Relaxed structures from a DFT study of vanadium (V, which isn't a vacancy) on Si's site in SiO2 (P3221)

They can include metastable forms and reference structures, such as a clean host or a free molecule. Learned potentials proposed many of the starting structures, and made any amorphous part.

A periodic cell (O96Si47V, charge -1, net moment 2 μB), relaxed in HSE06:
144
Lattice="-12.2981 4.2602 0 -2.4596 -12.7805 0 7.3788 4.2602 10.8321" pbc="T T T"
Si -6.035 -10.516 0.017
Si -8.476 -6.289 0.043
V -13.4 -6.163 0.005
Si -11.014 -2.061 0
Si -1.162 -2.012 -0.001
O -6.991 -6.015 0.613
O -2.173 -6.015 0.592
O -11.674 -5.883 0.628
O -12.012 2.48 0.647
O -7.087 2.508 0.629
O -4.595 -10.293 0.677
O -9.571 -1.788 0.665
O -4.64 -1.782 0.659
O -7.099 -2.501 1.145
O -9.541 1.766 1.144
O -4.578 -6.762 1.175
O -12.025 -2.541 1.155
O -2.179 -2.494 1.159
O -4.621 1.787 1.152
O -9.353 -6.806 1.292
O -2.148 -11.075 1.395
Si -10.863 -6.507 1.824
Si -6.036 -6.524 1.808
Si -1.194 -6.544 1.761
Si -8.543 -2.26 1.812
Si -3.631 -2.278 1.817
Si -10.992 2.005 1.797
Si -6.077 2.023 1.787
Si -3.619 -10.796 1.879
O -11.497 -7.884 2.406
O -1.725 -7.908 2.427
O -11.495 0.619 2.447
O -6.59 0.641 2.434
O -6.574 -7.897 2.452
O -4.129 -3.663 2.47
O -9.028 -3.638 2.479
O -1.797 0.631 2.49
O -1.095 -5.404 2.91
O 1.379 -1.127 2.942
O -6.005 3.139 2.948
O -3.644 -9.647 3.035
O -5.991 -5.413 2.979
O -3.59 -1.18 2.997
O -8.451 -1.125 2.955
O -10.795 -5.488 3.09
Si -7.516 -8.519 3.604
Si -2.64 -8.53 3.601
Si -5.066 -4.272 3.635
Si -0.152 -4.284 3.577
Si -7.506 0.009 3.6
Si -2.672 -0.029 3.65
Si -9.984 4.293 3.555
Si -9.917 -4.282 3.662
O -3.524 -7.35 4.246
O -1.072 -3.138 4.234
O 1.383 1.145 4.249
O -8.439 -7.382 4.269
O -10.878 -3.157 4.293
O -6.001 -3.13 4.273
O -8.437 1.143 4.259
O -3.62 1.073 4.338
O 0.766 -4.924 4.738
O -6.553 -0.621 4.736
O -9.058 3.658 4.716
O -1.685 -9.14 4.755
O -4.152 -4.89 4.812
O -8.939 -4.847 4.816
O -1.701 -0.654 4.777
O -4.127 3.612 4.753
Si -8.499 -6.267 5.432
Si -3.61 -6.273 5.433
Si 1.309 -6.274 5.422
Si -6.069 -1.995 5.423
Si -1.155 -2.029 5.404
Si -3.648 2.241 5.446
Si -8.533 2.299 5.381
Si 1.292 2.26 5.403
O -7.083 2.606 6.009
O -7.045 -6.084 6.084
O -2.164 -6.012 6.088
O -4.617 -1.782 6.083
O 0.293 -1.767 6.055
O -9.557 -1.724 6.086
O -2.195 2.46 6.1
O 2.735 2.505 6.075
O 2.76 -2.455 6.543
O -4.599 -6.855 6.565
O 0.294 -6.772 6.57
O -2.152 -2.552 6.552
O -7.105 -2.447 6.565
O -4.665 1.8 6.613
O 0.278 1.755 6.554
O -7.087 6.041 6.564
Si -6.044 -6.609 7.231
Si -1.147 -6.515 7.233
Si -3.601 -2.323 7.219
Si -8.54 -2.21 7.25
Si 1.315 -2.233 7.213
Si -6.143 2.045 7.196
Si -1.161 1.976 7.24
Si 3.761 2.022 7.219
O -6.755 0.672 7.737
O -4.084 -3.737 7.807
O -1.669 -7.892 7.881
O 3.247 -7.866 7.871
O 0.806 -3.61 7.873
O -1.648 0.596 7.908
O 3.264 0.646 7.89
O -4.141 4.797 7.86
O -5.938 -5.521 8.394
O -1.037 -5.397 8.388
O 3.792 -5.359 8.41
O -3.49 -1.208 8.381
O 1.384 -1.1 8.36
O -6.075 3.121 8.396
O -1.067 3.112 8.386
O 3.839 3.152 8.365
Si 2.326 -8.505 9.025
Si -5.08 -4.28 8.978
Si -0.105 -4.257 9.037
Si 2.302 0.036 9.033
Si -7.611 0.118 9.004
Si -5.088 4.22 9.033
Si -0.151 4.267 9.032
Si -2.584 -0.063 9.055
O -6.053 -3.143 9.456
O 3.693 -2.969 9.541
O 1.35 1.187 9.636
O 1.39 -7.383 9.694
O -1.051 -3.144 9.708
O -3.524 1.083 9.679
O -5.995 5.38 9.682
O -1.092 5.406 9.665
O -4.14 -4.865 10.173
O 0.844 -4.878 10.18
O -1.641 -0.664 10.217
O 3.188 -0.545 10.249
O -6.671 -0.286 10.199
O -4.159 3.573 10.178
O 5.705 3.618 10.171
O 0.777 3.663 10.207
Si 3.733 -1.964 10.8
Si 1.288 2.27 10.83
Si -1.167 6.542 10.814

A periodic cell (O96Si47V, net moment 1 μB), relaxed in HSE06:
144
Lattice="-12.2981 4.2602 0 -2.4596 -12.7805 0 7.3788 4.2602 10.8321" pbc="T T T"
Si -3.607 -6.272 0.017
Si -8.507 -6.247 0.004
Si -1.189 -1.996 0.02
O -4.641 -10.306 0.523
O -11.858 -5.987 0.567
O -7.038 -6.013 0.621
O -9.548 -1.759 0.649
O -7.096 2.485 0.646
O -2.152 -6.022 0.655
O -4.638 -1.759 0.653
O -12.033 2.513 0.661
O -7.093 -2.5 1.145
O -9.564 1.771 1.144
O -4.634 1.759 1.133
O -1.924 -11.052 1.222
O -9.464 -6.752 1.202
O -4.603 -6.76 1.187
O -11.997 -2.513 1.158
O -2.193 -2.498 1.181
V -3.57 -10.855 1.805
Si -10.939 -6.5 1.795
Si -6.069 -6.526 1.805
Si -1.145 -6.516 1.813
Si -8.538 -2.251 1.805
Si -3.658 -2.296 1.816
Si -11.007 2.026 1.805
Si -6.08 1.995 1.797
O -11.497 -7.869 2.43
O -6.6 -7.913 2.424
O -4.177 -3.699 2.409
O -1.763 0.402 2.389
O -1.664 -7.886 2.478
O -9.045 -3.627 2.466
O 0.79 -3.612 2.466
O -6.582 0.614 2.453
O 1.382 -1.102 2.949
O -10.914 -5.383 2.957
O -6.029 -5.431 2.99
O -1.062 -5.391 2.964
O -3.643 -1.243 3.043
O -8.459 -1.13 2.961
O -6.005 3.114 2.955
O -3.511 -9.653 3.088
Si -7.521 -8.532 3.594
Si -9.978 -4.255 3.621
Si -5.093 -4.275 3.606
Si -0.134 -4.254 3.618
Si -2.684 -0.09 3.628
Si -7.521 0.002 3.612
Si -9.974 4.293 3.59
Si -2.574 -8.483 3.669
O -6.012 -3.116 4.239
O -3.564 1.114 4.232
O -8.452 1.151 4.247
O 1.39 1.174 4.238
O -8.447 -7.393 4.252
O -3.526 -7.345 4.284
O -10.908 -3.121 4.28
O -1.079 -3.128 4.269
O -4.121 3.619 4.742
O -9.047 3.653 4.748
O -1.619 -9.092 4.819
O -9.051 -4.898 4.773
O -4.155 -4.86 4.78
O 0.805 -4.878 4.77
O -6.598 -0.624 4.778
O -1.727 -0.646 4.799
Si -8.526 -6.277 5.412
Si 1.31 -6.255 5.431
Si -3.62 -6.227 5.437
Si -6.076 -2.009 5.412
Si -1.163 -2.013 5.429
Si -3.623 2.236 5.395
Si -8.539 2.272 5.403
Si 1.32 2.273 5.419
O -2.171 2.461 6.048
O -7.075 -6.027 6.06
O -2.163 -5.981 6.066
O -9.54 -1.754 6.09
O -4.623 -1.772 6.065
O 0.29 -1.736 6.06
O -7.094 2.505 6.07
O 2.777 2.473 6.067
O -4.617 -6.736 6.598
O 0.29 -6.737 6.582
O -7.082 -2.516 6.567
O -2.154 -2.521 6.591
O 2.744 -2.488 6.552
O -4.636 1.76 6.556
O 0.299 1.762 6.558
O -7.065 5.994 6.571
Si -6.079 -6.507 7.232
Si -1.166 -6.498 7.221
Si -8.524 -2.263 7.235
Si -3.611 -2.265 7.221
Si 1.297 -2.248 7.21
Si -6.079 2.011 7.221
Si -1.155 1.991 7.208
Si 3.782 1.972 7.221
O 0.765 -3.629 7.844
O -1.688 -7.879 7.86
O 3.246 -7.898 7.885
O -4.117 -3.654 7.852
O -6.583 0.635 7.887
O -1.657 0.616 7.876
O 3.262 0.596 7.871
O -4.135 4.901 7.891
O -6.019 -5.378 8.383
O -1.116 -5.376 8.376
O 3.875 -5.408 8.394
O -3.532 -1.142 8.378
O 1.38 -1.146 8.382
O -6 3.137 8.373
O -1.088 3.126 8.352
O 3.85 3.093 8.375
Si 2.292 -8.527 9.023
Si -5.053 -4.259 9.014
Si -0.174 -4.238 9.006
Si -7.502 -0.004 9.048
Si -2.599 -0.002 9.031
Si 2.322 -0.014 9.031
Si -5.076 4.272 9.04
Si -0.156 4.259 9.011
O 1.306 -7.403 9.623
O -5.955 -3.087 9.644
O -1.091 -3.092 9.662
O 3.847 -3.141 9.7
O -3.537 1.143 9.664
O 1.389 1.13 9.67
O -6.018 5.402 9.694
O -1.096 5.385 9.672
O -4.129 -4.889 10.173
O 0.747 -4.879 10.159
O -6.561 -0.616 10.211
O -1.673 -0.611 10.203
O 3.249 -0.64 10.191
O -4.148 3.635 10.195
O 0.78 3.627 10.162
O 5.668 3.644 10.204
Si 1.256 -6.272 10.774
Si -5.958 -1.98 10.814
Si -3.619 2.255 10.83
Si 1.296 2.254 10.822
Si -1.167 6.51 10.825

A periodic cell (O96Si47V, charge +1), relaxed in HSE06:
144
Lattice="-12.2981 4.2602 0 -2.4596 -12.7805 0 7.3788 4.2602 10.8321" pbc="T T T"
Si -13.456 -6.261 0.011
Si -11.007 -2.002 0.009
O -4.602 -10.28 0.632
O -7.084 -6.022 0.644
O -2.17 -6.028 0.635
O -4.628 -1.773 0.64
O -12.044 2.496 0.606
O -7.024 2.532 0.636
O -11.999 -6.023 0.652
O -9.559 -1.743 0.658
O -2.175 -2.504 1.147
O -9.458 1.745 1.117
O -2.153 -11.029 1.176
O -9.538 -6.769 1.155
O -4.627 -6.757 1.152
O -12.011 -2.489 1.176
O -7.092 -2.49 1.152
O -4.589 1.765 1.171
Si -3.615 -10.78 1.805
Si -10.981 -6.503 1.802
Si -6.078 -6.514 1.805
Si -1.183 -6.546 1.794
Si -3.635 -2.262 1.808
Si -8.541 -2.248 1.805
V -10.978 1.973 1.804
Si -6.038 2.012 1.816
O -1.694 -7.924 2.44
O -6.597 0.638 2.435
O -1.67 0.61 2.434
O -11.503 -7.888 2.464
O -6.592 -7.892 2.458
O 0.758 -3.718 2.492
O -9.054 -3.623 2.458
O -4.127 -3.644 2.456
O -3.556 -9.674 2.977
O -10.909 -5.397 2.969
O -6.003 -5.395 2.964
O -1.141 -5.431 2.973
O -8.471 -1.113 2.951
O -3.542 -1.14 2.957
O 1.4 -1.102 3.002
O -5.994 3.126 2.974
Si -7.517 -8.512 3.622
Si -2.628 -8.524 3.612
Si -9.974 -4.258 3.618
Si -5.068 -4.261 3.615
Si -7.523 0.012 3.6
Si -2.608 0.003 3.598
Si -0.236 -4.333 3.688
Si -9.931 4.335 3.672
O -3.537 1.143 4.242
O -8.468 1.161 4.228
O -8.459 -7.381 4.272
O -3.553 -7.374 4.251
O -10.919 -3.127 4.268
O -5.997 -3.111 4.25
O -1.107 -3.123 4.256
O 1.379 1.166 4.28
O -1.691 -9.125 4.78
O -9.039 -4.878 4.774
O -4.132 -4.878 4.776
O 0.745 -4.91 4.806
O -6.601 -0.613 4.763
O -1.665 -0.624 4.751
O -9.038 3.644 4.801
O -4.13 3.639 4.779
Si -8.529 -6.258 5.427
Si -3.612 -6.26 5.416
Si 1.31 -6.287 5.439
Si -6.076 -1.993 5.408
Si -1.168 -1.994 5.423
Si -8.526 2.243 5.426
Si -3.611 2.253 5.411
Si 1.293 2.292 5.443
O 0.301 -1.779 6.04
O -7.077 -6.023 6.081
O -2.146 -6.025 6.051
O -9.534 -1.745 6.058
O -4.624 -1.745 6.056
O -7.075 2.472 6.067
O -2.158 2.491 6.058
O 2.757 2.519 6.061
O -4.608 -6.752 6.586
O 0.312 -6.777 6.602
O -7.078 -2.495 6.568
O -2.17 -2.484 6.581
O 2.75 -2.52 6.562
O -4.612 1.74 6.567
O 0.298 1.772 6.595
O -7.085 6.034 6.582
Si -6.064 -6.522 7.229
Si -1.152 -6.528 7.22
Si -8.53 -2.252 7.215
Si 1.298 -2.271 7.213
Si -3.628 -2.24 7.221
Si -6.061 1.975 7.22
Si -1.166 1.999 7.227
Si 3.757 2.01 7.221
O -1.667 -7.921 7.838
O 3.232 -7.894 7.846
O -4.145 -3.626 7.86
O 0.769 -3.647 7.856
O -6.582 0.602 7.874
O -1.682 0.621 7.873
O 3.234 0.63 7.859
O -4.114 4.877 7.88
O -5.99 -5.412 8.403
O -1.09 -5.416 8.391
O 3.839 -5.408 8.385
O -3.558 -1.13 8.386
O 1.375 -1.145 8.362
O -5.985 3.1 8.374
O -1.101 3.122 8.385
O 3.815 3.13 8.381
Si 2.285 -8.496 8.999
Si -0.154 -4.265 9.026
Si -5.069 -4.248 9.018
Si -7.526 -0.008 9.031
Si -2.617 0.002 9.033
Si 2.304 -0.005 9.015
Si -5.061 4.242 9.015
Si -0.129 4.241 9.002
O -6.018 5.386 9.641
O -1.039 5.418 9.636
O 1.366 -7.361 9.662
O -6.006 -3.131 9.692
O -1.09 -3.124 9.667
O 3.832 -3.127 9.663
O -3.55 1.146 9.68
O 1.365 1.127 9.669
O -4.12 -4.865 10.185
O 0.783 -4.873 10.19
O -6.6 -0.626 10.198
O -1.687 -0.625 10.191
O 3.243 -0.626 10.169
O 0.791 3.632 10.172
O 5.678 3.647 10.161
O -4.152 3.651 10.213
Si 1.316 -6.248 10.829
Si -1.155 -2.004 10.827
Si 3.752 -2.007 10.82
Si 1.297 2.248 10.823
Si 6.129 2.246 10.769
Si -1.048 6.557 10.753

A periodic cell (O96Si47V, charge +1), relaxed in HSE06:
144
Lattice="-12.2981 4.2602 0 -2.4596 -12.7805 0 7.3788 4.2602 10.8321" pbc="T T T"
Si -3.615 -6.264 0.012
Si -1.166 -2.005 0.009
O -4.664 -10.288 0.607
O -11.94 -5.992 0.636
O -7.059 -6.021 0.632
O -9.54 -1.763 0.644
O -4.627 -1.769 0.635
O -7.086 2.485 0.64
O -2.158 -6.025 0.653
O -12.016 2.514 0.659
O -2.077 -11.039 1.117
O -4.633 1.753 1.146
O -9.505 -6.757 1.172
O -4.61 -6.771 1.176
O -11.994 -2.51 1.155
O -7.084 -2.5 1.153
O -2.171 -2.494 1.174
O -9.55 1.766 1.151
V -3.596 -10.811 1.805
Si -10.954 -6.512 1.816
Si -6.072 -6.522 1.805
Si -1.14 -6.506 1.803
Si -8.535 -2.257 1.805
Si -3.641 -2.289 1.794
Si -10.998 2.009 1.805
Si -6.093 1.995 1.807
O -11.512 -7.886 2.436
O -6.588 -7.913 2.434
O -4.152 -3.667 2.438
O -1.66 -7.891 2.464
O -9.05 -3.635 2.457
O 0.787 -3.626 2.459
O -1.699 0.54 2.493
O -6.586 0.613 2.455
O -3.515 -9.625 3.002
O -10.91 -5.397 2.975
O -6.013 -5.417 2.978
O -1.067 -5.4 2.97
O -3.597 -1.175 2.974
O -8.46 -1.139 2.966
O 1.372 -1.116 2.951
O -6 3.117 2.957
Si -7.525 -8.521 3.598
Si -9.974 -4.255 3.622
Si -5.085 -4.267 3.613
Si -0.132 -4.261 3.619
Si -7.524 -0.005 3.615
Si -9.978 4.269 3.601
Si -2.548 -8.448 3.673
Si -2.693 -0.077 3.689
O -8.455 -7.381 4.243
O 1.375 1.159 4.228
O -3.536 -7.357 4.28
O -10.916 -3.124 4.272
O -6.009 -3.117 4.252
O -1.078 -3.131 4.269
O -8.454 1.145 4.251
O -3.564 1.132 4.257
O -4.122 3.632 4.75
O -1.654 -9.139 4.801
O -9.045 -4.885 4.778
O -4.147 -4.867 4.78
O 0.803 -4.882 4.774
O -1.711 -0.653 4.806
O -6.587 -0.621 4.775
O -9.056 3.644 4.763
Si -8.527 -6.27 5.411
Si 1.313 -6.261 5.427
Si -3.622 -6.23 5.443
Si -6.067 -2.002 5.416
Si -1.146 -2.03 5.44
Si 1.317 2.24 5.426
Si -8.532 2.264 5.409
Si -3.624 2.263 5.423
O -2.155 2.478 6.039
O -7.073 -6.033 6.056
O -2.158 -6.003 6.061
O -9.533 -1.766 6.081
O -4.602 -1.767 6.051
O 0.308 -1.748 6.058
O -7.079 2.513 6.056
O 2.768 2.469 6.067
O -4.617 -6.75 6.595
O 0.298 -6.749 6.583
O -7.063 -2.494 6.586
O -2.143 -2.52 6.603
O 2.765 -2.497 6.57
O 0.294 1.737 6.562
O -4.625 1.774 6.582
O -7.068 5.998 6.567
Si -6.082 -6.524 7.226
Si -1.159 -6.512 7.221
Si -8.519 -2.264 7.229
Si -3.608 -2.27 7.221
Si 1.313 -2.254 7.216
Si -6.083 2.018 7.221
Si -1.158 1.987 7.213
Si 3.781 1.972 7.221
O -4.123 -3.663 7.839
O 0.776 -3.636 7.847
O -1.681 -7.892 7.86
O -9.029 -3.646 7.881
O -6.601 0.633 7.86
O -1.687 0.611 7.856
O 3.26 0.6 7.875
O -4.138 4.879 7.873
O -6.017 -5.4 8.384
O -1.1 -5.392 8.38
O 3.852 -5.414 8.403
O -3.546 -1.158 8.391
O 1.383 -1.15 8.386
O -6.014 3.128 8.386
O -1.082 3.114 8.36
O 3.858 3.098 8.375
Si 2.322 -8.54 9.016
Si -5.046 -4.282 9.001
Si -0.171 -4.238 8.999
Si -7.525 0.011 9.019
Si -2.61 -0.006 9.026
Si 2.316 -0.01 9.032
Si -5.072 4.261 9.033
Si -0.153 4.253 9.015
O 1.364 -7.397 9.641
O -5.956 -3.104 9.635
O -1.089 -3.102 9.662
O 3.835 -3.134 9.692
O -3.546 1.135 9.667
O 1.376 1.131 9.664
O -6.005 5.405 9.679
O -1.092 5.385 9.668
O -4.128 -4.892 10.173
O 0.761 -4.876 10.162
O -6.577 -0.607 10.185
O -1.674 -0.614 10.19
O 3.242 -0.628 10.199
O -4.142 3.634 10.191
O 0.786 3.631 10.17
O 5.689 3.649 10.214
Si 1.212 -6.278 10.769
Si -5.965 -1.966 10.753
Si -1.14 -1.989 10.83
Si -3.611 2.255 10.827
Si 1.294 2.251 10.82
Si -1.161 6.505 10.823

A periodic cell (O96Si47V, net moment 1 μB), relaxed in HSE06:
144
Lattice="-12.2981 4.2602 0 -2.4596 -12.7805 0 7.3788 4.2602 10.8321" pbc="T T T"
Si -6.071 -10.518 -0.001
Si -8.484 -6.275 0.016
V -13.41 -6.185 0.004
Si -11.004 -2.036 0.003
Si -1.16 -2.004 0.004
O -11.768 -5.963 0.591
O -7.017 -6.015 0.623
O -2.164 -6.029 0.607
O -4.626 -1.777 0.647
O -12.007 2.504 0.649
O -7.081 2.487 0.642
O -4.624 -10.27 0.657
O -9.559 -1.777 0.661
O -9.544 1.761 1.146
O -9.411 -6.8 1.232
O -4.591 -6.752 1.183
O -12.016 -2.536 1.153
O -7.087 -2.491 1.151
O -2.168 -2.496 1.164
O -4.62 1.767 1.155
O -2.185 -11.002 1.283
Si -10.883 -6.528 1.826
Si -6.052 -6.516 1.815
Si -1.176 -6.534 1.781
Si -8.535 -2.255 1.81
Si -3.625 -2.271 1.81
Si -10.994 2.004 1.798
Si -6.072 2.003 1.801
Si -3.668 -10.766 1.857
O -11.509 -7.889 2.415
O -1.704 -7.91 2.433
O -11.509 0.622 2.443
O -6.583 -7.894 2.454
O -4.135 -3.651 2.462
O -9.029 -3.637 2.467
O -6.583 0.624 2.453
O -1.749 0.633 2.471
O -1.088 -5.405 2.932
O 1.383 -1.13 2.949
O -3.615 -9.637 3.009
O -10.854 -5.433 3.007
O -6.003 -5.401 2.979
O -3.571 -1.162 2.98
O -8.455 -1.131 2.964
O -5.999 3.127 2.954
Si -7.519 -8.523 3.607
Si -2.629 -8.515 3.61
Si -9.942 -4.265 3.636
Si -5.071 -4.26 3.627
Si -0.149 -4.274 3.59
Si -7.516 0.004 3.612
Si -2.648 -0.019 3.634
Si -9.98 4.275 3.583
O -3.532 -7.351 4.246
O -1.074 -3.133 4.246
O 1.387 1.15 4.237
O -8.457 -7.389 4.26
O -10.894 -3.14 4.277
O -6.005 -3.118 4.269
O -8.45 1.145 4.254
O -3.586 1.101 4.303
O 0.782 -4.905 4.746
O -9.047 3.653 4.74
O -1.687 -9.144 4.76
O -8.998 -4.874 4.791
O -4.149 -4.877 4.798
O -6.58 -0.617 4.769
O -1.679 -0.638 4.764
O -4.129 3.622 4.763
Si -8.52 -6.274 5.423
Si -3.612 -6.258 5.424
Si 1.309 -6.266 5.418
Si -6.071 -1.995 5.425
Si -1.144 -2.013 5.404
Si -3.631 2.248 5.435
Si -8.531 2.28 5.397
Si 1.297 2.258 5.405
O -7.078 2.546 6.036
O -7.065 -6.065 6.071
O -2.161 -6.01 6.07
O -4.616 -1.77 6.076
O 0.307 -1.759 6.05
O -9.546 -1.74 6.08
O -2.176 2.473 6.082
O 2.745 2.501 6.064
O -4.606 -6.809 6.569
O 0.298 -6.762 6.571
O -7.085 -2.469 6.585
O -2.144 -2.512 6.564
O 2.766 -2.473 6.561
O 0.288 1.744 6.554
O -4.64 1.782 6.603
O -7.087 6.025 6.568
Si -6.058 -6.574 7.219
Si -1.152 -6.514 7.222
Si -3.595 -2.286 7.215
Si -8.536 -2.236 7.237
Si 1.314 -2.242 7.215
Si -6.105 2.033 7.212
Si -1.154 1.98 7.228
Si 3.76 2.011 7.217
O -4.085 -3.695 7.823
O -6.665 0.655 7.826
O -1.672 -7.892 7.867
O -9.043 -3.621 7.878
O 0.8 -3.624 7.861
O -1.659 0.601 7.889
O 3.25 0.636 7.878
O -4.13 4.836 7.87
O -5.966 -5.459 8.375
O -1.065 -5.394 8.378
O 3.822 -5.384 8.408
O -3.517 -1.181 8.389
O 1.382 -1.123 8.374
O -6.042 3.13 8.39
O -1.063 3.106 8.38
O 3.839 3.138 8.367
Si 2.317 -8.514 9.026
Si -5.029 -4.304 8.98
Si -0.128 -4.255 9.02
Si -2.592 -0.035 9.043
Si 2.302 0.023 9.03
Si -7.604 0.088 9.007
Si -5.076 4.243 9.036
Si -0.142 4.257 9.023
O -5.969 -3.136 9.56
O 3.731 -3.027 9.603
O 1.383 -7.379 9.677
O -1.063 -3.123 9.678
O -3.535 1.104 9.679
O 1.354 1.166 9.65
O -5.992 5.396 9.681
O -1.089 5.389 9.666
O -4.112 -4.889 10.171
O 0.804 -4.879 10.177
O -1.664 -0.646 10.214
O 3.212 -0.568 10.226
O -6.675 -0.402 10.241
O -4.15 3.6 10.187
O 5.702 3.632 10.183
O 0.792 3.655 10.192
Si 3.74 -1.966 10.824
Si 1.298 2.267 10.828
Si -1.153 6.509 10.824
